Relaxed structures from a DFT study of Cu on Mo's site in free-standing monolayer 2H-MoTe2

They can include metastable forms and reference structures, such as a clean host or a free molecule. Learned potentials proposed many of the starting structures, and made any amorphous part.

A slab (CuMo35Te72, net moment 3 μB), relaxed in rev-vdW-DF2:
108
Lattice="21.2289 0 0 -10.6145 18.3848 0 0 0 20" pbc="T T F"
Te -1.756 5.16 8.129
Te -7.024 14.285 8.129
Te 7.009 14.265 8.125
Te 5.245 17.322 8.125
Te 7.097 2.043 8.199
Te 10.623 2.046 8.185
Te 14.154 2.028 8.197
Te 17.697 2.03 8.211
Te 3.578 2.066 8.19
Te 5.318 5.125 8.199
Te 8.855 5.112 8.191
Te 12.393 5.107 8.196
Te 15.932 5.107 8.199
Te 1.785 5.157 8.154
Te -3.54 8.175 8.196
Te 0.005 8.181 8.206
Te 3.545 8.187 8.183
Te 7.083 8.177 8.185
Te 10.62 8.18 8.196
Te 14.154 8.172 8.181
Te -5.305 11.232 8.196
Te -1.768 11.236 8.181
Te 1.76 11.237 8.182
Te 5.295 11.225 8.187
Te 8.833 11.243 8.197
Te 12.389 11.244 8.199
Te -3.527 14.299 8.207
Te -0.003 14.291 8.183
Te 3.522 14.29 8.207
Te 10.606 14.312 8.211
Te -5.256 17.352 8.155
Te -1.752 17.361 8.184
Te 1.754 17.357 8.187
Te 0 2.11 8.268
Te -8.787 17.329 8.267
Te 8.8 17.337 8.361
Mo 3.697 0.018 10.001
Mo 10.616 0.006 10.001
Cu 0.788 0.454 10.004
Mo 5.333 3.079 10.001
Mo 8.867 3.068 10.001
Mo 12.387 3.056 10.001
Mo 15.918 3.06 10.001
Mo -1.831 3.222 10.001
Mo 1.865 3.193 10.001
Mo -3.501 6.124 10.001
Mo 0 6.113 10.001
Mo 7.091 6.145 10.001
Mo 10.623 6.133 10.001
Mo 14.163 6.141 10.001
Mo 3.529 6.161 10.001
Mo -1.775 9.208 10.001
Mo 1.784 9.208 10.001
Mo 5.313 9.19 10.001
Mo 8.84 9.2 10.001
Mo 12.4 9.196 10.001
Mo 15.911 9.186 10.001
Mo -3.528 12.244 10.001
Mo 3.526 12.236 10.001
Mo -7.061 12.291 10.001
Mo -0.005 12.253 10.001
Mo 7.041 12.271 10
Mo 10.609 12.255 10
Mo -8.739 15.189 10.001
Mo 8.709 15.167 9.999
Mo -5.321 15.328 10.001
Mo -1.748 15.327 10.001
Mo 1.745 15.32 10.001
Mo 5.317 15.326 10
Mo 3.534 18.347 10.001
Mo 6.876 18.344 9.999
Mo -3.514 18.361 10.001
Te 8.805 17.339 11.634
Te 0 2.113 11.737
Te -8.784 17.328 11.738
Te 7.097 2.043 11.803
Te 10.623 2.046 11.816
Te 14.154 2.027 11.804
Te 17.697 2.029 11.79
Te 3.579 2.066 11.813
Te 5.318 5.125 11.802
Te 8.855 5.113 11.81
Te 12.393 5.107 11.806
Te 15.933 5.107 11.802
Te 1.785 5.158 11.847
Te -3.54 8.175 11.806
Te 0.005 8.181 11.795
Te 3.545 8.187 11.818
Te 7.083 8.177 11.816
Te 10.619 8.18 11.806
Te 14.153 8.172 11.821
Te -5.305 11.232 11.806
Te -1.767 11.236 11.821
Te 1.76 11.237 11.819
Te 5.295 11.225 11.814
Te 8.833 11.244 11.804
Te 12.389 11.245 11.802
Te -3.527 14.299 11.795
Te -0.003 14.291 11.819
Te 3.522 14.29 11.794
Te 10.605 14.312 11.789
Te -5.255 17.352 11.847
Te -1.752 17.361 11.818
Te 1.755 17.358 11.814
Te -1.756 5.16 11.872
Te -7.024 14.284 11.873
Te 7.01 14.266 11.875
Te 5.246 17.322 11.875

A slab (CuMo35Te72, charge -1, net moment 2 μB), relaxed in r2SCAN+rVV10:
108
Lattice="21.2375 0 0 -10.6187 18.3922 0 0 0 20" pbc="T T F"
Te 7.015 14.25 8.135
Te -7.031 14.264 8.13
Te 10.618 14.257 8.149
Te -5.263 17.342 8.131
Te 5.229 17.32 8.096
Te 7.072 2.036 8.217
Te 10.621 2.043 8.191
Te 14.177 2.035 8.203
Te 3.521 2.071 8.231
Te 5.288 5.117 8.226
Te 8.841 5.1 8.203
Te 12.4 5.098 8.208
Te 15.955 5.11 8.212
Te -1.75 5.187 8.158
Te 1.754 5.167 8.198
Te -3.537 8.19 8.208
Te 0.002 8.195 8.229
Te 3.534 8.189 8.2
Te 7.07 8.161 8.197
Te 10.618 8.159 8.193
Te 14.165 8.161 8.189
Te -5.296 11.227 8.183
Te -1.765 11.245 8.189
Te 1.757 11.243 8.193
Te 5.288 11.219 8.183
Te 8.832 11.216 8.184
Te 12.403 11.219 8.189
Te -3.528 14.298 8.204
Te -0.004 14.3 8.183
Te 3.514 14.286 8.195
Te -8.757 17.328 8.204
Te 8.727 17.301 8.185
Te -1.76 17.368 8.191
Te 1.756 17.369 8.2
Te 17.765 2.051 8.271
Te 0.005 1.974 8.549
Cu 10.592 17.574 9.842
Mo 8.777 15.187 9.932
Mo 12.453 15.193 9.937
Mo 10.613 0.006 9.99
Mo 12.393 3.042 9.992
Mo 5.31 3.067 10.009
Mo 8.861 3.056 9.994
Mo 15.925 3.069 10
Mo 7.077 6.132 9.999
Mo 10.618 6.121 9.991
Mo 14.175 6.133 9.994
Mo -3.51 6.158 10.008
Mo -0.017 6.154 10.03
Mo 3.513 6.181 10.015
Mo -1.776 9.229 10.002
Mo 1.782 9.224 10.004
Mo 5.306 9.198 9.994
Mo 8.843 9.182 9.983
Mo 12.397 9.176 9.981
Mo 15.918 9.201 9.99
Mo -3.534 12.245 9.986
Mo 3.529 12.244 9.986
Mo 7.043 12.248 9.973
Mo 10.614 12.238 9.959
Mo -7.049 12.263 9.974
Mo -0.006 12.271 9.992
Mo -5.323 15.329 9.972
Mo -1.751 15.328 9.986
Mo 1.75 15.318 9.985
Mo 5.295 15.328 9.968
Mo -3.537 18.35 9.989
Mo 6.877 18.295 9.96
Mo -6.909 18.382 9.979
Mo 3.555 18.359 9.985
Mo 1.856 3.239 10.058
Mo -1.78 3.313 10.053
Te -8.861 17.39 11.602
Te 8.831 17.36 11.621
Te 17.733 2.008 11.737
Te 10.614 14.283 11.733
Te 3.557 2.032 11.802
Te 7.086 2.025 11.777
Te 10.624 2.039 11.793
Te 14.169 2.024 11.782
Te 0.002 2.194 11.761
Te 5.301 5.118 11.79
Te 8.849 5.101 11.786
Te 12.397 5.098 11.776
Te 15.942 5.109 11.789
Te -3.55 8.206 11.792
Te 0.001 8.222 11.796
Te 3.545 8.209 11.808
Te 7.081 8.174 11.787
Te 10.619 8.169 11.777
Te 14.157 8.171 11.788
Te -5.309 11.241 11.783
Te 5.302 11.237 11.786
Te 8.842 11.235 11.759
Te 12.391 11.236 11.754
Te -1.771 11.26 11.798
Te 1.763 11.26 11.795
Te -7.064 14.289 11.792
Te -3.541 14.303 11.759
Te -0.003 14.306 11.793
Te 3.531 14.294 11.764
Te 7.049 14.281 11.781
Te -5.272 17.33 11.826
Te 5.256 17.313 11.845
Te -1.761 17.364 11.787
Te 1.763 17.366 11.774
Te -1.779 5.231 11.904
Te 1.773 5.208 11.875

A slab (CuMo35Te72, charge -1, net moment 2 μB), relaxed in rev-vdW-DF2:
108
Lattice="21.2289 0 0 -10.6145 18.3848 0 0 0 20" pbc="T T F"
Te 7 14.237 8.099
Te -7.02 14.252 8.099
Te 10.612 14.265 8.136
Te -8.724 17.315 8.143
Te -5.277 17.349 8.128
Te 5.238 17.321 8.092
Te 8.681 17.287 8.139
Te 7.076 2.042 8.199
Te 10.621 2.043 8.178
Te 14.173 2.035 8.196
Te 3.544 2.082 8.181
Te 17.743 2.059 8.242
Te -1.746 5.145 8.166
Te 1.759 5.134 8.198
Te 5.294 5.12 8.212
Te 8.844 5.104 8.187
Te 12.397 5.099 8.193
Te 15.947 5.108 8.203
Te -3.53 8.178 8.192
Te 0.003 8.171 8.221
Te 3.529 8.175 8.188
Te 7.068 8.162 8.183
Te 10.616 8.162 8.181
Te 14.163 8.161 8.176
Te -5.291 11.221 8.171
Te -1.762 11.233 8.176
Te 1.755 11.229 8.18
Te 5.283 11.209 8.172
Te 8.827 11.218 8.168
Te 12.4 11.219 8.169
Te -3.525 14.294 8.186
Te -0.004 14.291 8.17
Te 3.513 14.281 8.185
Te -1.76 17.362 8.173
Te 1.756 17.361 8.185
Te 0.017 1.93 8.514
Cu 10.589 17.483 9.79
Mo -8.756 15.208 9.919
Mo 8.74 15.178 9.919
Mo 10.608 0.004 9.99
Mo 3.686 0.053 9.974
Mo 12.388 3.047 9.994
Mo 5.306 3.068 10.007
Mo 8.861 3.061 9.994
Mo 15.927 3.068 10.009
Mo 1.88 3.167 10.047
Mo -0.014 6.125 10.035
Mo 7.082 6.132 10.001
Mo 10.617 6.122 9.992
Mo 14.166 6.133 9.997
Mo -3.506 6.154 10.011
Mo 3.516 6.167 10.018
Mo -5.31 9.193 9.992
Mo -1.775 9.215 10.005
Mo 1.781 9.211 10.008
Mo 5.3 9.186 9.997
Mo 8.838 9.185 9.983
Mo 12.396 9.182 9.982
Mo -3.53 12.242 9.986
Mo 3.525 12.235 9.988
Mo 10.613 12.238 9.952
Mo -7.047 12.264 9.972
Mo -0.005 12.261 9.994
Mo 7.038 12.252 9.973
Mo -5.327 15.321 9.966
Mo -1.752 15.324 9.986
Mo 1.746 15.314 9.987
Mo 5.307 15.32 9.966
Mo -3.533 18.349 9.986
Mo 3.551 18.346 9.989
Mo 6.876 18.337 9.965
Mo -1.787 3.245 10.068
Te -8.866 17.413 11.597
Te 8.831 17.361 11.608
Te 10.613 14.3 11.72
Te 3.575 2.041 11.841
Te 7.088 2.028 11.789
Te 10.62 2.039 11.807
Te 14.159 2.023 11.797
Te 17.703 2.012 11.788
Te 0 2.152 11.784
Te 5.308 5.118 11.807
Te 8.851 5.103 11.804
Te 12.393 5.099 11.796
Te 15.934 5.113 11.807
Te -3.544 8.198 11.814
Te 0.002 8.199 11.811
Te 3.541 8.194 11.828
Te 7.081 8.174 11.805
Te 10.618 8.173 11.79
Te 14.153 8.173 11.805
Te -5.307 11.239 11.796
Te 1.761 11.248 11.813
Te 5.3 11.23 11.8
Te 8.842 11.241 11.771
Te 12.386 11.241 11.769
Te -1.77 11.251 11.813
Te -7.065 14.294 11.807
Te -3.543 14.302 11.772
Te -0.005 14.299 11.808
Te 3.531 14.29 11.775
Te 7.046 14.277 11.807
Te -5.284 17.337 11.816
Te -1.764 17.358 11.802
Te 1.76 17.358 11.794
Te -1.78 5.201 11.908
Te 1.775 5.159 11.877
Te 5.262 17.31 11.852

A slab (CuMo35Te72, charge -2, net moment 1 μB), relaxed in rev-vdW-DF2:
108
Lattice="21.2289 0 0 -10.6145 18.3848 0 0 0 20" pbc="T T F"
Te 8.671 17.261 7.998
Te 7.024 14.253 8.117
Te 5.243 17.34 8.119
Te 10.606 2.041 8.225
Te 14.154 2.032 8.207
Te 17.725 2.062 8.205
Te -1.745 5.149 8.211
Te 8.837 5.101 8.239
Te 12.391 5.108 8.223
Te 15.944 5.115 8.232
Te -3.534 8.178 8.229
Te 3.531 8.165 8.231
Te 7.071 8.164 8.224
Te 10.62 8.176 8.224
Te 14.158 8.173 8.217
Te -5.298 11.234 8.229
Te -1.772 11.233 8.216
Te 1.75 11.226 8.211
Te 5.284 11.217 8.196
Te 8.837 11.241 8.206
Te 12.402 11.249 8.232
Te -7.026 14.297 8.21
Te -0.018 14.288 8.212
Te 3.505 14.28 8.189
Te 10.647 14.319 8.208
Te -1.778 17.359 8.232
Te 1.742 17.352 8.196
Te 7.054 2.034 8.276
Te 1.758 5.099 8.257
Te 5.289 5.091 8.276
Te 0.002 8.165 8.262
Te -3.542 14.303 8.261
Te -5.321 17.358 8.259
Te 3.506 2.024 8.366
Te -0.036 1.94 8.524
Te -8.952 17.38 8.522
Mo 8.757 15.243 9.922
Mo 6.968 18.351 9.921
Mo 8.854 3.059 10.049
Mo 12.388 3.057 10.02
Mo 15.926 3.051 10.007
Mo -3.503 6.146 10.041
Mo 7.077 6.138 10.049
Mo 10.619 6.13 10.03
Mo 14.161 6.137 10.028
Mo -1.778 9.213 10.042
Mo 1.778 9.21 10.042
Mo 5.301 9.198 10.028
Mo 8.841 9.199 10.02
Mo 12.396 9.195 10.028
Mo 15.92 9.19 10.034
Mo -3.524 12.238 10.042
Mo 3.522 12.244 10.008
Mo -7.044 12.276 10.041
Mo -0.008 12.251 10.029
Mo 7.035 12.253 10
Mo 10.606 12.264 10.007
Mo -1.75 15.319 10.042
Mo 1.75 15.313 10.008
Mo 5.296 15.313 9.958
Mo 3.514 18.349 10
Mo 0.002 18.375 10.029
Mo 5.314 3.068 10.106
Mo -1.847 3.214 10.079
Mo 0.002 6.124 10.082
Mo 3.515 6.16 10.068
Mo -8.751 15.175 10.079
Mo -5.31 15.322 10.082
Mo -3.522 18.349 10.068
Mo 1.815 3.205 10.174
Mo -6.935 18.354 10.174
Cu 0.741 0.425 10.409
Te 9.018 17.461 11.451
Te 10.635 2.035 11.839
Te 14.164 2.018 11.811
Te 17.687 1.972 11.794
Te 8.855 5.112 11.847
Te 12.395 5.1 11.829
Te 15.934 5.087 11.823
Te -3.543 8.183 11.848
Te -0.002 8.204 11.849
Te 7.08 8.192 11.84
Te 10.615 8.183 11.829
Te 14.152 8.169 11.843
Te -5.299 11.223 11.847
Te 5.297 11.249 11.827
Te 1.77 11.253 11.842
Te 8.83 11.256 11.811
Te 12.373 11.254 11.824
Te -3.51 14.281 11.849
Te 0.016 14.291 11.841
Te 3.545 14.303 11.793
Te 7.052 14.314 11.798
Te 10.551 14.33 11.793
Te 1.777 17.347 11.828
Te 5.311 17.335 11.795
Te 7.105 2.03 11.872
Te 3.567 2.06 11.941
Te 5.311 5.138 11.871
Te -1.777 5.168 11.932
Te 3.546 8.208 11.859
Te -1.761 11.24 11.858
Te -7.027 14.259 11.934
Te -1.733 17.351 11.86
Te -0.021 2.258 12
Te 1.784 5.212 11.956
Te -8.67 17.233 12.002
Te -5.21 17.323 11.954
